Relaxed surfaces of Co2Ge (Pnma)

Miller indices refer to the conventional cell with roughly a = 5.0 Å, b = 3.8 Å, c = 7.1 Å. A slab's termination, or an adsorbate's site, needn't be the most stable one. Unless it was free, the lattice is the bulk crystal's, which may come from another functional.

A (210) slab with H added as an adsorbate (40 Co, 20 Ge and 1 H atoms, net moment 52.4 μB), relaxed in r2SCAN with the first 30 atoms held:
61
Lattice="7.1437 0 0 0 9.1227 0 0 0 23.1114" pbc="T T F"
Ge 0.69 2.461 5.637
Ge 2.881 7.023 5.637
Co 1.679 0.083 5.871
Co 3.061 2.162 5.912
Ge 4.331 4.246 5.887
Co 1.893 4.645 5.871
Co 0.511 6.723 5.912
Ge 6.385 8.807 5.887
Co 6.628 4.402 6.424
Co 4.088 8.964 6.424
Co 5.457 1.972 6.464
Co 5.259 6.533 6.464
Co 0.417 1.038 7.752
Co 3.155 5.6 7.752
Co 1.593 3.395 7.856
Co 1.979 7.957 7.856
Ge 2.848 1.128 8.025
Ge 0.724 5.689 8.025
Co 4.084 3.21 8.117
Co 6.632 7.772 8.117
Ge 6.406 2.969 8.547
Ge 4.31 7.53 8.547
Co 5.178 0.73 8.636
Co 5.537 5.291 8.636
Ge 2.826 4.373 9.807
Ge 0.746 8.934 9.807
Co 2.017 2.124 10.004
Co 1.555 6.685 10.004
Co 0.436 4.254 10.116
Co 3.136 8.816 10.116
Co 6.713 1.671 10.499
Co 4.007 6.235 10.499
Co 5.123 3.795 10.611
Co 5.59 8.365 10.605
Ge 4.324 1.542 10.815
Ge 6.392 6.115 10.794
Co 1.616 0.652 11.988
Co 1.956 5.199 11.975
Ge 0.736 2.961 12.062
Ge 2.839 7.519 12.062
Co 3.071 2.724 12.473
Co 0.502 7.287 12.465
Ge 6.424 0.248 12.591
Ge 4.289 4.798 12.582
Co 5.555 2.516 12.766
Co 6.711 4.879 12.829
Co 5.17 7.09 12.767
Co 4.003 0.314 12.873
Co 1.675 3.937 14.148
Co 1.872 8.488 14.13
Co 3.028 6.067 14.187
Co 0.543 1.514 14.276
Ge 2.842 1.675 14.684
Co 4.08 3.755 14.684
Co 5.427 5.839 14.742
Ge 0.72 6.231 14.678
Co 6.598 8.284 14.689
Co 5.251 1.258 14.84
Ge 6.444 3.494 14.93
Ge 4.233 8.012 14.963
H 6.767 0.698 15.49

A (210) slab with H added as an adsorbate (40 Co, 20 Ge and 1 H atoms, net moment 52.6 μB), relaxed in r2SCAN with the first 30 atoms held:
61
Lattice="7.1437 0 0 0 9.1227 0 0 0 23.1114" pbc="T T F"
Ge 0.69 2.461 5.637
Ge 2.881 7.023 5.637
Co 1.679 0.083 5.871
Co 3.061 2.162 5.912
Ge 4.331 4.246 5.887
Co 1.893 4.645 5.871
Co 0.511 6.723 5.912
Ge 6.385 8.807 5.887
Co 6.628 4.402 6.424
Co 4.088 8.964 6.424
Co 5.457 1.972 6.464
Co 5.259 6.533 6.464
Co 0.417 1.038 7.752
Co 3.155 5.6 7.752
Co 1.593 3.395 7.856
Co 1.979 7.957 7.856
Ge 2.848 1.128 8.025
Ge 0.724 5.689 8.025
Co 4.084 3.21 8.117
Co 6.632 7.772 8.117
Ge 6.406 2.969 8.547
Ge 4.31 7.53 8.547
Co 5.178 0.73 8.636
Co 5.537 5.291 8.636
Ge 2.826 4.373 9.807
Ge 0.746 8.934 9.807
Co 2.017 2.124 10.004
Co 1.555 6.685 10.004
Co 0.436 4.254 10.116
Co 3.136 8.816 10.116
Co 6.721 1.671 10.506
Co 4 6.239 10.501
Co 5.135 3.794 10.617
Co 5.59 8.36 10.6
Ge 4.335 1.536 10.804
Ge 6.389 6.11 10.802
Co 1.624 0.677 12.001
Co 1.951 5.194 11.974
Ge 0.752 2.976 12.063
Ge 2.828 7.527 12.072
Co 3.11 2.782 12.388
Co 0.508 7.269 12.479
Ge 6.432 0.229 12.583
Ge 4.286 4.833 12.569
Co 5.581 2.502 12.773
Co 5.165 7.1 12.758
Co 3.994 0.313 12.868
Co 6.702 4.875 12.855
Co 1.652 3.925 14.146
Co 3.018 6.094 14.177
Co 1.847 8.51 14.176
Co 0.497 1.466 14.341
Ge 2.83 1.746 14.546
Co 4.094 3.792 14.663
Co 5.433 5.858 14.738
Ge 0.719 6.202 14.693
Co 6.58 8.286 14.693
Co 5.224 1.257 14.779
Ge 6.449 3.478 14.98
Ge 4.227 8.009 14.997
H 0.625 0.137 15.391

A (210) slab with N added as an adsorbate (40 Co, 20 Ge and 1 N atoms, net moment 48.4 μB), relaxed in r2SCAN with the first 30 atoms held:
61
Lattice="7.1437 0 0 0 9.1227 0 0 0 23.1114" pbc="T T F"
Ge 0.69 2.461 5.637
Ge 2.881 7.023 5.637
Co 1.679 0.083 5.871
Co 3.061 2.162 5.912
Ge 4.331 4.246 5.887
Co 1.893 4.645 5.871
Co 0.511 6.723 5.912
Ge 6.385 8.807 5.887
Co 6.628 4.402 6.424
Co 4.088 8.964 6.424
Co 5.457 1.972 6.464
Co 5.259 6.533 6.464
Co 0.417 1.038 7.752
Co 3.155 5.6 7.752
Co 1.593 3.395 7.856
Co 1.979 7.957 7.856
Ge 2.848 1.128 8.025
Ge 0.724 5.689 8.025
Co 4.084 3.21 8.117
Co 6.632 7.772 8.117
Ge 6.406 2.969 8.547
Ge 4.31 7.53 8.547
Co 5.178 0.73 8.636
Co 5.537 5.291 8.636
Ge 2.826 4.373 9.807
Ge 0.746 8.934 9.807
Co 2.017 2.124 10.004
Co 1.555 6.685 10.004
Co 0.436 4.254 10.116
Co 3.136 8.816 10.116
Co 6.727 1.677 10.495
Co 4.003 6.247 10.502
Co 5.146 3.81 10.613
Co 5.591 8.379 10.614
Ge 4.343 1.555 10.752
Ge 6.403 6.129 10.793
Co 1.574 0.645 12.04
Co 1.929 5.193 11.978
Ge 0.743 2.949 12.064
Ge 2.786 7.517 12.069
Co 3.125 2.857 12.266
Co 0.494 7.288 12.505
Ge 4.292 4.854 12.555
Ge 6.385 0.205 12.657
Co 5.147 7.101 12.743
Co 3.951 0.316 12.758
Co 5.558 2.469 12.752
Co 6.685 4.856 12.807
Co 1.635 3.919 14.101
Co 3.029 6.091 14.154
Co 1.96 8.539 14.308
Co 0.428 1.381 14.401
Ge 2.753 1.809 14.351
Co 4.095 3.764 14.625
Ge 0.735 6.122 14.617
Co 5.023 1.241 14.724
Co 5.423 5.794 14.727
Co 6.662 8.175 14.722
Ge 6.443 3.4 14.923
Ge 4.275 7.987 14.945
N 0.73 0.035 15.469

A (210) slab with N added as an adsorbate (40 Co, 20 Ge and 1 N atoms, net moment 49.1 μB), relaxed in r2SCAN with the first 30 atoms held:
61
Lattice="7.1437 0 0 0 9.1227 0 0 0 23.1114" pbc="T T F"
Ge 0.69 2.461 5.637
Ge 2.881 7.023 5.637
Co 1.679 0.083 5.871
Co 3.061 2.162 5.912
Ge 4.331 4.246 5.887
Co 1.893 4.645 5.871
Co 0.511 6.723 5.912
Ge 6.385 8.807 5.887
Co 6.628 4.402 6.424
Co 4.088 8.964 6.424
Co 5.457 1.972 6.464
Co 5.259 6.533 6.464
Co 0.417 1.038 7.752
Co 3.155 5.6 7.752
Co 1.593 3.395 7.856
Co 1.979 7.957 7.856
Ge 2.848 1.128 8.025
Ge 0.724 5.689 8.025
Co 4.084 3.21 8.117
Co 6.632 7.772 8.117
Ge 6.406 2.969 8.547
Ge 4.31 7.53 8.547
Co 5.178 0.73 8.636
Co 5.537 5.291 8.636
Ge 2.826 4.373 9.807
Ge 0.746 8.934 9.807
Co 2.017 2.124 10.004
Co 1.555 6.685 10.004
Co 0.436 4.254 10.116
Co 3.136 8.816 10.116
Co 6.712 1.673 10.494
Co 3.999 6.234 10.507
Co 5.129 3.816 10.607
Co 5.589 8.351 10.633
Ge 4.33 1.56 10.766
Ge 6.381 6.096 10.821
Co 1.608 0.624 11.964
Co 1.944 5.252 12.02
Ge 0.745 2.959 12.054
Ge 2.822 7.528 12.054
Co 0.462 7.334 12.404
Co 3.078 2.719 12.455
Ge 6.422 0.256 12.608
Ge 4.272 4.791 12.598
Co 5.545 2.521 12.731
Co 4.004 0.324 12.782
Co 5.146 7.038 12.82
Co 6.711 4.866 12.877
Co 1.715 3.87 14.125
Co 1.953 8.475 14.119
Co 0.667 1.484 14.178
Co 3.161 6.039 14.388
Ge 0.823 6.241 14.535
Co 5.374 1.223 14.734
Ge 2.968 1.65 14.658
Co 4.205 3.71 14.721
Co 6.684 8.267 14.676
Ge 6.54 3.365 14.892
Co 5.569 5.826 14.925
Ge 4.282 8.126 14.89
N 4.01 5.172 15.626

A (210) slab (40 Co and 20 Ge atoms, net moment 53.3 μB), relaxed in r2SCAN with the first 30 atoms held:
60
Lattice="7.1437 0 0 0 9.1227 0 0 0 23.1114" pbc="T T F"
Ge 0.69 2.461 5.637
Ge 2.881 7.023 5.637
Co 1.679 0.083 5.871
Co 3.061 2.162 5.912
Ge 4.331 4.246 5.887
Co 1.893 4.645 5.871
Co 0.511 6.723 5.912
Ge 6.385 8.807 5.887
Co 6.628 4.402 6.424
Co 4.088 8.964 6.424
Co 5.457 1.972 6.464
Co 5.259 6.533 6.464
Co 0.417 1.038 7.752
Co 3.155 5.6 7.752
Co 1.593 3.395 7.856
Co 1.979 7.957 7.856
Ge 2.848 1.128 8.025
Ge 0.724 5.689 8.025
Co 4.084 3.21 8.117
Co 6.632 7.772 8.117
Ge 6.406 2.969 8.547
Ge 4.31 7.53 8.547
Co 5.178 0.73 8.636
Co 5.537 5.291 8.636
Ge 2.826 4.373 9.807
Ge 0.746 8.934 9.807
Co 2.017 2.124 10.004
Co 1.555 6.685 10.004
Co 0.436 4.254 10.116
Co 3.136 8.816 10.116
Co 6.708 1.672 10.499
Co 4.008 6.234 10.498
Co 5.125 3.802 10.609
Co 5.59 8.363 10.61
Ge 4.318 1.552 10.802
Ge 6.397 6.113 10.803
Co 1.607 0.633 11.977
Co 1.964 5.193 11.974
Ge 0.738 2.954 12.068
Ge 2.834 7.516 12.067
Co 3.062 2.714 12.495
Co 0.511 7.271 12.501
Ge 6.418 0.233 12.59
Ge 4.296 4.796 12.589
Co 5.549 2.529 12.754
Co 5.166 7.089 12.757
Co 3.991 0.321 12.854
Co 6.727 4.884 12.86
Co 1.688 3.952 14.15
Co 1.879 8.515 14.147
Co 0.515 1.517 14.187
Co 3.056 6.08 14.189
Co 5.248 1.275 14.739
Ge 2.81 1.672 14.726
Co 4.083 3.758 14.698
Co 5.47 5.839 14.74
Ge 0.765 6.234 14.743
Co 6.633 8.319 14.703
Ge 6.454 3.457 14.973
Ge 4.26 8.021 14.973

A (013) slab (48 Co and 24 Ge atoms, net moment 57.8 μB), relaxed in r2SCAN:
72
Lattice="4.9876 0 0 0 13.5024 0 0 0 24.4431" pbc="T T F"
Ge 1.475 1.687 6.791
Ge 1.019 8.438 6.791
Co 1.337 4.047 7.136
Ge 3.841 4.324 7.079
Co 1.157 10.798 7.136
Ge 3.641 11.075 7.079
Co 4.026 1.973 7.16
Co 2.429 6.414 7.248
Co 3.456 8.724 7.16
Co 0.065 13.165 7.248
Co 4.862 6.451 7.313
Co 2.62 13.202 7.313
Co 2.371 3.041 9.05
Co 0.123 9.792 9.05
Co 0.947 0.882 9.073
Ge 0.915 5.334 9.13
Co 1.547 7.633 9.073
Ge 1.579 12.085 9.13
Ge 3.547 0.938 9.259
Co 4.816 3.214 9.319
Co 3.309 5.404 9.27
Ge 3.934 7.689 9.259
Co 2.665 9.965 9.319
Co 4.172 12.156 9.27
Ge 0.987 2.068 11.138
Co 1.607 4.295 11.082
Co 0.132 6.537 11.079
Ge 1.507 8.819 11.138
Co 0.887 11.047 11.082
Co 2.362 13.288 11.079
Co 3.356 2.186 11.3
Ge 3.963 4.44 11.342
Co 2.643 6.716 11.326
Co 4.126 8.938 11.3
Ge 3.519 11.191 11.342
Co 4.838 13.467 11.326
Co 1.632 1.055 13.143
Co 0.15 3.276 13.117
Ge 1.469 5.552 13.101
Co 0.862 7.806 13.143
Co 2.344 10.027 13.117
Ge 1.025 12.304 13.101
Ge 4.001 1.173 13.305
Ge 3.481 7.924 13.305
Co 2.626 3.455 13.364
Co 4.101 5.697 13.361
Co 4.856 10.206 13.364
Co 3.381 12.448 13.361
Co 0.172 0.027 15.124
Co 2.322 6.778 15.124
Ge 1.441 2.303 15.184
Co 0.815 4.588 15.173
Ge 1.053 9.054 15.184
Co 1.679 11.339 15.173
Ge 3.409 4.658 15.313
Ge 4.073 11.41 15.313
Co 2.617 0.2 15.393
Co 4.041 2.359 15.37
Co 4.865 6.951 15.393
Co 3.44 9.11 15.37
Co 2.368 3.541 17.13
Co 0.126 10.293 17.13
Co 4.923 3.578 17.195
Co 2.558 10.33 17.195
Co 0.962 1.268 17.283
Co 3.831 5.945 17.307
Co 1.532 8.019 17.283
Co 3.651 12.696 17.307
Ge 1.347 5.668 17.364
Ge 1.147 12.42 17.364
Ge 3.513 1.554 17.653
Ge 3.969 8.306 17.653

A (100) slab (24 Co and 12 Ge atoms, net moment 28.9 μB), relaxed in r2SCAN:
36
Lattice="3.8193 0 0 0 7.1437 0 0 0 28.6185" pbc="T T F"
Ge 0.955 2.768 7.38
Co 0.955 5.148 7.419
Ge 2.864 6.599 7.601
Co 0.955 0.573 8.051
Co 2.864 4.173 8.364
Co 2.864 1.857 8.923
Co 0.955 5.742 9.675
Co 0.955 3.27 9.846
Ge 0.955 0.977 10.381
Ge 2.864 4.284 10.824
Co 2.864 6.709 10.85
Co 2.864 2.009 11.571
Co 0.955 5.129 12.013
Co 0.955 0.43 12.656
Ge 0.955 2.777 12.911
Ge 2.864 6.387 13.259
Co 2.864 4.004 13.387
Co 2.864 1.583 14.123
Co 0.955 5.561 14.495
Co 0.955 3.14 15.232
Ge 0.955 0.757 15.36
Ge 2.864 4.367 15.708
Co 2.864 6.713 15.962
Co 2.864 2.015 16.605
Co 0.955 5.135 17.048
Co 0.955 0.434 17.769
Ge 0.955 2.86 17.794
Ge 2.864 6.167 18.237
Co 2.864 3.874 18.772
Co 2.864 1.402 18.944
Co 0.955 5.286 19.696
Co 0.955 2.97 20.255
Co 2.864 6.571 20.568
Ge 0.955 0.544 21.017
Co 2.864 1.996 21.199
Ge 2.864 4.376 21.238

A (001) slab (16 Co and 8 Ge atoms, net moment 18.2 μB), relaxed in r2SCAN:
24
Lattice="3.8193 0 0 0 4.9876 0 0 0 27.4153" pbc="T T F"
Ge 0.955 3.896 7.134
Co 0.955 1.39 7.19
Co 2.864 2.463 8.258
Co 2.864 4.912 8.384
Ge 0.955 0.933 9.493
Co 0.955 3.361 9.59
Co 2.864 1.626 10.595
Ge 2.864 3.982 10.857
Co 0.955 0.157 11.768
Co 0.955 2.675 12.075
Ge 2.864 1.487 12.973
Co 2.864 4.107 13.252
Co 0.955 0.881 14.164
Ge 0.955 3.501 14.442
Co 2.864 2.312 15.34
Co 2.864 4.831 15.648
Ge 0.955 1.005 16.559
Co 0.955 3.361 16.82
Co 2.864 1.627 17.825
Ge 2.864 4.055 17.923
Co 0.955 0.075 19.032
Co 0.955 2.524 19.158
Co 2.864 3.598 20.225
Ge 2.864 1.092 20.281
